Relaxed crystal structures

YFe2Co2Cu (Amm2), relaxed in r2SCAN:
{"group": "Amm2", "cell": {"a": 4.053, "b": 5.055, "c": 8.463}, "sites": [["Y", "2a", 0, 0, 0], ["Cu", "2a", 0, 0, 0.34], ["Co", "2a", 0, 0, 0.6605], ["Co", "2b", 0.5, 0, 0.5071], ["Fe", "4e", 0.5, 0.2523, 0.2529]]}

Y2MnCo8Cu (P-6m2), relaxed in r2SCAN:
{"group": "P-6m2", "cell": {"a": 5.003, "c": 7.813}, "sites": [["Y", "1a", 0, 0, 0], ["Y", "1b", 0, 0, 0.5], ["Cu", "1c", "1/3", "2/3", 0], ["Co", "1e", "2/3", "1/3", 0], ["Co", "1d", "1/3", "2/3", 0.5], ["Mn", "1f", "2/3", "1/3", 0.5], ["Co", "6n", 0.4989, 0.5011, 0.2488]]}

YFeCo3Ni (P-6m2), relaxed in r2SCAN:
{"group": "P-6m2", "cell": {"a": 4.959, "c": 11.787}, "sites": [["Y", "1a", 0, 0, 0], ["Y", "2g", 0, 0, 0.3318], ["Ni", "1c", "1/3", "2/3", 0], ["Ni", "2h", "1/3", "2/3", 0.334], ["Co", "1e", "2/3", "1/3", 0], ["Co", "2i", "2/3", "1/3", 0.3289], ["Co", "6n", 0.4992, 0.5008, 0.1651], ["Fe", "3k", 0.5017, 0.4983, 0.5]]}

La2ThFe3Co10Ni2 (C2), relaxed in r2SCAN:
{"group": "C2", "cell": {"a": 5.01, "b": 8.747, "c": 12.066, "beta": 92.03}, "sites": [["La", "4c", 0.0201, 0, 0.6684], ["Th", "2a", 0, 0.9821, 0], ["Fe", "2b", 0, 0.5024, 0.5], ["Fe", "4c", 0.2419, 0.2392, 0.1668], ["Co", "2a", 0, 0.32, 0], ["Co", "2a", 0, 0.6417, 0], ["Co", "4c", 0.0137, 0.4891, 0.8326], ["Co", "4c", 0.048, 0.3361, 0.6691], ["Co", "4c", 0.2364, 0.7408, 0.1641], ["Co", "4c", 0.2425, 0.2529, 0.4973], ["Ni", "4c", 0.0028, 0.6641, 0.3349]]}
